Relaxed crystal structures

NaF (Pm-3m), relaxed in r2SCAN:
{"group": "Pm-3m", "cell": {"a": 2.793}, "sites": [["Na", "1a", 0, 0, 0], ["F", "1b", 0.5, 0.5, 0.5]]}

Na3PaF8 (I4/mmm), relaxed in r2SCAN:
{"group": "I4/mmm", "cell": {"a": 5.423, "c": 10.817}, "sites": [["Pa", "2a", 0, 0, 0], ["Na", "2b", 0, 0, 0.5], ["Na", "4d", 0, 0.5, 0.25], ["F", "16m", 0.235, 0.235, 0.1178]]}

NaF (Cmcm), relaxed in r2SCAN:
{"group": "Cmcm", "cell": {"a": 3.029, "b": 9.496, "c": 3.375}, "sites": [["Na", "4c", 0, 0.3706, 0.25], ["F", "4c", 0, 0.1288, 0.25]]}
